Relaxed structures: C2/c SrGeO3(11-1) on C2/m ZnV2O6(001)

1 cell of SrGeO3(11-1) on 5 of ZnV2O6(001), with [1-10] along [1-30]; the film is strained by +3.6% and −4.9% in the plane and +0.7% along its normal. The learned potential PET-MAD placed the film on the substrate, for up to three pairs of terminations. DFT then relaxed up to 6 Å on each side of the interface, with the rest of the substrate held and the rest of the film rigid, and the same atoms of each slab alone.

The interface (24 Ge, 192 O, 24 Sr, 40 V and 20 Zn atoms), relaxed in r2SCAN+rVV10:
300
Lattice="-5.2432 -4.6048 0 6.9909 -9.2096 0 0 0 64" pbc="T T F"
O 0.001 -10.372 7.53
O 3.496 -10.372 7.53
O -1.747 -5.767 7.53
O 1.748 -5.767 7.53
O 0.001 -1.162 7.53
V 1.752 -10.147 8.165
V 5.248 -10.147 8.165
V -3.491 -5.542 8.165
V 0.004 -5.542 8.165
V 3.5 -5.542 8.165
O -1.744 -8.588 8.656
O 1.752 -8.588 8.656
O 5.247 -8.588 8.656
O -3.492 -3.983 8.656
O 0.004 -3.983 8.656
O 1.752 -11.07 9.555
O -3.491 -6.465 9.555
O 0.005 -6.465 9.555
O 3.5 -6.465 9.555
O -1.743 -1.86 9.555
Zn 3.495 -12.147 10.3
Zn -1.748 -7.542 10.3
Zn 1.747 -7.542 10.3
Zn 5.243 -7.542 10.3
Zn 0 -2.937 10.3
O 1.75 -13.352 10.976
O 0.002 -8.747 10.976
O 3.497 -8.747 10.976
O -1.746 -4.143 10.976
O 1.75 -4.143 10.976
O 0.002 -11.206 12.008
O 3.497 -11.206 12.008
O -1.746 -6.601 12.008
O 1.749 -6.601 12.008
O 0.002 -1.997 12.008
V 0.002 -9.566 12.413
V 3.498 -9.566 12.413
V -1.745 -4.961 12.413
V 1.75 -4.961 12.413
V 0.002 -0.357 12.413
O 1.748 -9.329 12.942
O 5.243 -9.329 12.942
O -3.495 -4.724 12.942
O 0 -4.724 12.942
O 3.495 -4.724 12.942
O 1.748 -12.52 13.702
O 0 -7.915 13.702
O 3.496 -7.915 13.702
O -1.748 -3.311 13.702
O 1.748 -3.311 13.702
V 3.496 -12.265 14.216
V -1.748 -7.66 14.216
V 1.748 -7.66 14.216
V 5.243 -7.66 14.216
V 0 -3.055 14.216
O 0 -10.619 14.609
O 3.496 -10.619 14.609
O -1.748 -6.014 14.609
O 1.748 -6.014 14.609
O 0 -1.409 14.609
O -1.748 -8.483 15.672
O 1.748 -8.483 15.672
O 5.243 -8.483 15.672
O -3.495 -3.878 15.672
O 0 -3.878 15.672
Zn 0 -9.661 16.319
Zn 3.496 -9.661 16.319
Zn -1.748 -5.056 16.319
Zn 1.748 -5.056 16.319
Zn 0 -0.451 16.319
O 1.748 -10.838 16.966
O -3.495 -6.233 16.966
O 0 -6.233 16.966
O 3.496 -6.233 16.966
O -1.748 -1.629 16.966
O 1.748 -13.307 18.029
O 0 -8.702 18.029
O 3.496 -8.702 18.029
O -1.748 -4.098 18.029
O 1.748 -4.098 18.029
V 1.748 -11.661 18.422
V 0 -7.056 18.422
V 3.496 -7.056 18.422
V -1.748 -2.452 18.422
V 1.748 -2.451 18.422
O 0 -11.406 18.936
O 3.496 -11.406 18.936
O -1.748 -6.801 18.936
O 1.748 -6.801 18.936
O 0 -2.196 18.936
O 1.748 -9.992 19.696
O 5.243 -9.992 19.696
O -3.495 -5.387 19.696
O 0 -5.387 19.696
O 3.495 -5.387 19.696
V 0 -9.737 20.211
V 3.496 -9.737 20.211
V -1.748 -5.132 20.211
V 1.748 -5.132 20.211
V 0 -0.527 20.211
O 1.748 -12.696 20.603
O 0 -8.091 20.603
O 3.496 -8.091 20.603
O -1.748 -3.486 20.603
O 1.748 -3.486 20.603
O 0 -10.56 21.666
O 3.496 -10.56 21.666
O -1.748 -5.955 21.666
O 1.748 -5.955 21.666
O 0 -1.35 21.666
Zn 1.748 -11.738 22.313
Zn 0 -7.133 22.313
Zn 3.496 -7.133 22.313
Zn -1.748 -2.528 22.313
Zn 1.748 -2.528 22.313
O -1.748 -8.31 22.96
O 1.748 -8.31 22.96
O 5.243 -8.31 22.96
O -3.495 -3.705 22.96
O 0 -3.705 22.96
O 1.748 -10.779 24.023
O -3.495 -6.174 24.023
O 0 -6.174 24.023
O 3.496 -6.174 24.023
O -1.748 -1.57 24.023
V -1.748 -9.133 24.416
V 1.748 -9.133 24.416
V 5.243 -9.133 24.416
V -3.495 -4.528 24.416
V 0 -4.528 24.416
O 1.748 -13.483 24.93
O 0 -8.878 24.93
O 3.496 -8.878 24.93
O -1.748 -4.273 24.93
O 1.748 -4.273 24.93
O 5.211 -7.434 25.613
O -1.741 -7.498 25.744
O 1.757 -7.463 25.705
O 0.019 -2.856 25.669
O 3.493 -12.154 25.819
V 1.694 -11.835 26.234
V 3.504 -7.201 26.2
V -1.738 -2.616 26.215
V 1.741 -2.646 26.234
V 0.013 -7.237 26.262
O 1.719 -10.177 26.578
O 5.218 -10.192 26.564
O -3.465 -5.607 26.638
O 0.032 -5.625 26.678
O 3.526 -5.586 26.661
O 3.546 -8.061 27.646
O 1.42 -12.561 27.666
O 0.078 -8.125 27.689
O -1.551 -3.406 27.681
O 1.731 -3.42 27.703
Zn 1.838 -9.222 28.261
Zn 5.114 -9.201 28.303
Zn -2.81 -4.854 28.252
Zn -1.56 -9.332 28.434
Zn 0.277 -4.55 28.495
O 3.317 -10.538 28.876
O -1.271 -5.67 29.142
O 1.923 -5.736 29.056
O -0.539 -1.252 29.083
O -0.18 -10.549 29.439
O -3.84 -3.999 29.587
O -1.511 -8.268 30.048
O 1.867 -8.349 29.987
V 3.186 -11.644 30.129
O 5.002 -8.44 30.202
O 0.252 -3.44 30.304
V 1.914 -6.742 30.408
V -1.205 -6.716 30.526
V -0.565 -2.024 30.517
V 5.153 -6.914 30.783
O -2.244 -2.338 30.969
O 1.765 -11.308 31.099
O 0.44 -6.499 31.337
O 3.339 -6.57 31.408
O -2.383 -6.29 31.578
O -0.047 -0.91 31.932
O 5.229 -7.535 32.787
Ge 5.862 -9.135 32.902
O 4.411 -10.066 33.231
Sr 2.588 -8.322 33.338
Sr -3.358 -5.731 33.594
O 0.238 -9.01 33.745
O -2.39 -3.654 34.098
O 6.795 -9.033 34.422
Ge 4.107 -11.283 34.508
Ge -0.335 -7.81 34.809
O -1.652 -6.718 34.918
O 1.008 -6.597 34.928
O 2.676 -10.544 35.096
Sr 0.438 -11.136 35.256
Sr -0.363 -4.298 35.461
O 3.48 -7.38 35.651
O 0.868 -1.937 35.867
O -1.8 -1.799 35.912
Ge -0.374 -0.743 35.974
Ge 2.15 -6.503 36.31
O -0.511 -8.734 36.361
O 1.823 -4.916 36.901
O 6.157 -8.72 37.058
Sr -2.556 -7.248 37.343
Sr 3.584 -9.554 37.378
O -1.287 -4.807 37.577
O 1.711 -7.529 37.715
Ge 0.388 -8.738 37.912
O 1.148 -10.27 37.958
O 3.91 -11.665 38.691
Ge -2.34 -4.009 38.686
O -3.672 -5.204 38.849
O -0.649 -7.919 39.021
Sr 1.434 -12.421 39.227
Sr 0.623 -5.535 39.26
O 4.178 -8.588 39.547
O 1.493 -3.24 39.672
O -1.433 -4.029 40.24
Ge 1.147 -1.653 40.245
Ge 3.697 -7.373 40.664
O 2.435 -6.213 40.707
O -0.144 -10.866 40.797
O -0.218 -0.8 40.856
Sr 4.55 -10.776 41.218
Sr -1.568 -8.473 41.218
O 2.33 -11.537 41.584
O -2.985 -6.08 41.64
O -0.32 -6.123 41.728
Ge -1.584 -4.966 41.773
Ge 0.965 -10.686 42.194
O 3.542 -8.314 42.193
O 0.614 -9.1 42.767
O -2.062 -3.748 42.887
Sr 1.486 -6.806 43.176
Sr -4.567 -4.525 43.211
O 2.756 -4.418 43.413
O 0.536 -11.745 43.585
O 5.188 -9.886 43.745
Ge 4.446 -8.332 43.749
Ge 1.742 -3.59 44.532
O 1.001 -2.036 44.538
O 0.41 -4.785 44.695
O 3.433 -7.5 44.867
Sr -0.538 -9.721 45.106
Sr -1.475 -2.793 45.073
O -3.975 -3.564 45.394
O 0.331 -7.426 45.519
Ge -0.015 -5.839 46.091
O 2.649 -3.61 46.086
Ge 2.536 -11.559 46.51
O 1.273 -10.399 46.553
O 3.938 -10.447 46.643
O -1.379 -4.986 46.703
Sr 2.513 -8.054 47.064
Sr -3.602 -5.752 47.065
O -0.58 -1.909 47.43
O 1.097 -5.661 47.486
O 3.761 -5.704 47.574
Ge 2.498 -4.546 47.619
O 2.381 -12.5 48.039
Ge 5.046 -10.267 48.04
O 4.695 -8.681 48.613
O 2.02 -3.329 48.733
Sr 0.324 -10.992 49.023
Sr -0.485 -4.106 49.057
O 1.594 -8.604 49.259
O -2.373 -2.116 49.431
O -2.965 -4.862 49.591
Ge -3.706 -3.309 49.596
Ge 0.567 -7.814 50.4
O -0.186 -6.277 50.405
O -0.76 -9.023 50.542
O 2.24 -11.719 50.706
Sr -2.681 -6.952 50.916
Sr 3.51 -9.311 50.957
O 0.031 -3.105 51.161
O 4.348 -7.043 51.319
O 1.489 -7.927 51.942
Ge 4.016 -5.466 51.916
O -4.295 -5.48 52.441
Ge -0.452 -1.979 52.351
O 5.27 -10.012 52.5
O 2.66 -4.606 52.533
Sr 1.306 -12.276 52.795
Sr 0.455 -5.388 53.135
O -0.097 -10.017 53.317
O -1.836 -5.983 53.329
Ge 1.231 -8.791 53.507
O 2.575 -9.841 53.626
O -0.604 -2.961 53.831
Ge -3.285 -5.234 53.91
O -3.752 -3.627 54.27
O 0.6 -7.612 54.555
Sr -1.836 -8.107 54.72
Sr 4.378 -10.889 54.832
O -3.631 -6.33 55.26
O 1.176 -4.371 55.369
Ge 0.262 -2.92 55.481
O -0.973 -2.314 56.455

The strained slab of C2/c SrGeO3(11-1) alone (24 Ge, 72 O and 24 Sr atoms), relaxed in r2SCAN+rVV10:
120
Lattice="-5.2432 -4.6048 0 6.9909 -9.2096 0 0 0 38.4" pbc="T T F"
O 0.186 -0.386 6.886
Ge 5.936 -9.012 7.867
O 5.02 -7.563 7.989
O 4.605 -10.23 8.09
Sr -3.424 -5.66 8.514
Sr 2.795 -8.434 8.607
O 0.374 -8.95 8.801
O -2.313 -3.714 9.102
Ge 4.233 -11.304 9.446
O 6.798 -8.976 9.521
O -1.635 -6.731 9.719
Ge -0.276 -7.764 9.834
O 2.791 -10.532 10.023
O 1.034 -6.522 10.036
Sr 0.504 -11.155 10.22
Sr -0.345 -4.254 10.545
O 3.532 -7.332 10.791
O 0.928 -1.924 10.845
O -1.739 -1.852 10.909
Ge -0.34 -0.746 10.999
O -0.527 -8.627 11.402
Ge 2.179 -6.47 11.422
O 1.849 -4.892 12.027
O 6.161 -8.825 12.183
Sr 3.635 -9.581 12.427
Sr -2.545 -7.229 12.383
O -1.281 -4.824 12.631
O 1.722 -7.527 12.793
O 1.149 -10.269 12.941
Ge 0.392 -8.732 12.945
O 3.921 -11.678 13.749
Ge -2.329 -4.022 13.744
O -3.661 -5.217 13.906
O -0.638 -7.932 14.078
Sr 1.445 -12.434 14.285
Sr 0.634 -5.548 14.317
O 4.189 -8.601 14.605
O 1.504 -3.253 14.73
O -1.422 -4.042 15.297
Ge 1.158 -1.666 15.302
Ge 3.708 -7.386 15.721
O 2.446 -6.226 15.765
O -0.133 -10.879 15.854
O -0.207 -0.813 15.914
Sr 4.561 -10.789 16.276
Sr -1.557 -8.486 16.275
O 2.34 -11.55 16.641
O -2.974 -6.093 16.698
O -0.309 -6.136 16.785
Ge -1.573 -4.979 16.831
Ge 0.976 -10.699 17.252
O 3.553 -8.327 17.251
O 0.625 -9.113 17.824
O -2.051 -3.761 17.944
Sr 1.496 -6.819 18.234
Sr -4.556 -4.538 18.268
O 2.767 -4.431 18.47
O 0.547 -11.758 18.642
O 5.199 -9.899 18.802
Ge 4.457 -8.345 18.807
Ge 1.753 -3.603 19.59
O 1.012 -2.049 19.595
O 0.421 -4.798 19.753
O 3.444 -7.513 19.924
Sr -1.464 -2.806 20.131
Sr -0.527 -9.734 20.163
O -3.964 -3.577 20.451
O 0.342 -7.439 20.576
Ge -0.004 -5.852 21.149
O 2.66 -3.623 21.143
Ge 2.547 -11.572 21.567
O 1.284 -10.412 21.611
O 3.949 -10.46 21.7
O -1.368 -4.999 21.76
Sr 2.524 -8.067 22.121
Sr -3.591 -5.765 22.122
O 1.108 -5.674 22.544
O -0.569 -1.922 22.488
O 3.772 -5.717 22.631
Ge 2.509 -4.559 22.677
O 2.392 -12.513 23.097
Ge 5.057 -10.28 23.098
O 4.706 -8.694 23.67
O 2.031 -3.342 23.791
Sr 0.335 -11.005 24.08
Sr -0.474 -4.119 24.115
O 1.605 -8.617 24.317
O -2.363 -2.129 24.489
O -2.954 -4.875 24.649
Ge -3.695 -3.322 24.653
Ge 0.578 -7.827 25.458
O -0.175 -6.29 25.462
O -0.749 -9.036 25.6
O 2.251 -11.732 25.764
Sr 3.521 -9.324 26.014
Sr -2.67 -6.965 25.974
O 0.042 -3.118 26.219
O 4.359 -7.056 26.376
O 1.5 -7.94 27
Ge 4.027 -5.479 26.974
Ge -0.442 -1.992 27.409
O -4.284 -5.493 27.499
O 5.281 -10.025 27.558
O 2.671 -4.619 27.591
Sr 1.317 -12.289 27.852
Sr 0.465 -5.401 28.193
O -0.087 -10.03 28.375
O -1.825 -5.996 28.387
Ge 1.242 -8.804 28.565
O 2.586 -9.854 28.684
O -0.593 -2.974 28.888
Ge -3.274 -5.247 28.968
O -3.741 -3.64 29.327
O 0.611 -7.625 29.613
Sr -1.826 -8.12 29.778
Sr 4.389 -10.902 29.89
O -3.62 -6.343 30.317
O 1.186 -4.384 30.426
Ge 0.273 -2.933 30.539
O -0.962 -2.327 31.513
